Relaxed structures: I4/mmm In(101) on P63/mmc MnSb(10-10)

10 cells of In(101) on 4 of MnSb(10-10), with [10-1] along [0001]; the film is strained by +0.0% and −0.2% in the plane and +0.4% along its normal. The learned potential PET-MAD placed the film on the substrate, for up to three pairs of terminations. DFT then relaxed up to 6 Å on each side of the interface, with the rest of the substrate held and the rest of the film rigid, and the same atoms of each slab alone.

The interface (In50Mn32Sb32), relaxed in r2SCAN+rVV10:
114
Lattice="0 5.7632 0 -16.4986 0 0 0 0 40.32" pbc="T T F"
Sb -12.374 1.441 7.094
Sb -8.249 1.441 7.094
Sb -4.125 1.441 7.094
Sb 0 1.441 7.094
Mn -14.436 0 8.285
Mn -10.312 0 8.285
Mn -6.187 0 8.285
Mn -2.062 0 8.285
Mn -14.436 2.882 8.285
Mn -10.312 2.882 8.285
Mn -6.187 2.882 8.285
Mn -2.062 2.882 8.285
Sb -12.374 4.322 9.476
Sb -8.249 4.322 9.476
Sb -4.125 4.322 9.476
Sb 0 4.322 9.476
Sb -14.436 1.441 10.666
Sb -10.312 1.441 10.666
Sb -6.187 1.441 10.666
Sb -2.062 1.441 10.666
Mn -12.374 0 11.857
Mn -8.249 0 11.857
Mn -4.125 0 11.857
Mn 0 0 11.857
Mn -12.374 2.882 11.857
Mn -8.249 2.882 11.857
Mn -4.125 2.882 11.857
Mn 0 2.882 11.857
Sb -14.436 4.322 13.048
Sb -10.312 4.322 13.048
Sb -6.187 4.322 13.048
Sb -2.062 4.322 13.048
Sb -12.374 1.441 14.239
Sb -8.249 1.441 14.239
Sb -4.125 1.441 14.239
Sb 0 1.441 14.239
Mn -6.202 0.004 15.433
Mn -14.427 2.873 15.442
Mn -6.201 2.88 15.434
Mn -2.055 2.876 15.424
Mn -14.429 5.757 15.439
Mn -10.313 5.761 15.445
Mn -2.047 5.76 15.419
Mn -10.305 2.878 15.45
Sb -16.489 4.307 16.61
Sb -12.369 4.31 16.642
Sb -8.251 4.337 16.65
Sb -4.125 4.342 16.564
Sb -14.409 1.417 17.839
Sb -10.294 1.433 17.843
Sb -6.205 1.428 17.818
Sb -2.04 1.426 17.808
Mn -4.129 2.872 18.842
Mn -12.332 0 19.044
Mn -4.093 0.001 18.985
Mn -16.459 2.838 19.001
Mn -8.261 2.897 19.028
Mn -0.027 5.733 19.011
Mn -8.235 0.026 19.127
Mn -12.349 2.872 19.057
Sb -2.083 4.151 20.131
Sb -6.132 4.264 20.205
Sb -14.408 4.353 20.205
Sb -10.296 4.308 20.329
In -4.214 1.734 21.367
In -13.425 1.449 21.512
In -10.333 1.417 21.538
In -0.052 1.417 21.58
In -7.306 1.683 21.55
In -2.379 5.556 22.745
In -12.262 4.322 22.846
In -15.877 4.097 22.895
In -5.833 5.223 23.057
In -8.383 3.244 23.868
In -3.307 2.801 23.975
In -10.895 1.313 24.594
In -13.917 1.382 24.577
In -0.44 1.308 24.899
In -7.934 0.353 25.31
In -4.061 0.102 25.514
In -1.105 4.2 25.55
In -14.142 4.253 25.515
In -5.863 3.019 25.577
In -10.749 4.188 25.569
In -14.078 2.005 28.088
In -10.778 2.005 28.088
In -7.479 2.005 28.088
In -4.179 2.005 28.088
In -0.879 2.005 28.088
In -15.728 4.886 28.088
In -12.428 4.886 28.088
In -9.129 4.886 28.088
In -5.829 4.886 28.088
In -2.529 4.886 28.088
In -14.078 0.1 30.727
In -10.778 0.1 30.727
In -7.479 0.1 30.727
In -4.179 0.1 30.727
In -0.879 0.1 30.727
In -15.728 2.982 30.727
In -12.428 2.982 30.727
In -9.128 2.982 30.727
In -5.829 2.982 30.727
In -2.529 2.982 30.727
In -15.728 1.087 33.437
In -12.428 1.087 33.437
In -9.129 1.087 33.437
In -5.829 1.087 33.437
In -2.529 1.087 33.437
In -14.078 3.969 33.437
In -10.778 3.969 33.437
In -7.479 3.969 33.437
In -4.179 3.969 33.437
In -0.879 3.969 33.437

The strained slab of I4/mmm In(101) alone (In50), relaxed in r2SCAN+rVV10:
50
Lattice="0 5.7632 0 -16.4986 0 0 0 0 24" pbc="T T F"
In -13.956 0.224 6.536
In -10.657 0.228 6.535
In -7.358 0.233 6.536
In -4.058 0.233 6.535
In -0.757 0.227 6.535
In -15.609 3.106 6.534
In -12.309 3.107 6.537
In -9.011 3.113 6.536
In -5.711 3.115 6.537
In -2.41 3.112 6.534
In -15.623 1.211 9.313
In -12.324 1.209 9.314
In -9.024 1.212 9.313
In -5.724 1.214 9.314
In -2.424 1.215 9.313
In -13.978 4.091 9.313
In -10.678 4.092 9.314
In -7.377 4.095 9.314
In -4.077 4.096 9.313
In -0.778 4.095 9.313
In -13.979 2.119 11.988
In -10.68 2.119 11.988
In -7.38 2.119 11.988
In -4.08 2.119 11.988
In -0.78 2.119 11.988
In -15.629 5.001 11.988
In -12.33 5.001 11.988
In -9.03 5.001 11.988
In -5.73 5.001 11.988
In -2.43 5.001 11.988
In -13.979 0.215 14.626
In -10.679 0.215 14.626
In -7.38 0.215 14.626
In -4.08 0.215 14.626
In -0.78 0.215 14.626
In -15.629 3.097 14.626
In -12.329 3.097 14.626
In -9.029 3.097 14.626
In -5.73 3.097 14.626
In -2.43 3.097 14.626
In -15.629 1.202 17.337
In -12.33 1.202 17.337
In -9.03 1.202 17.337
In -5.73 1.202 17.337
In -2.43 1.202 17.337
In -13.979 4.083 17.337
In -10.68 4.083 17.337
In -7.38 4.083 17.337
In -4.08 4.083 17.337
In -0.78 4.083 17.337
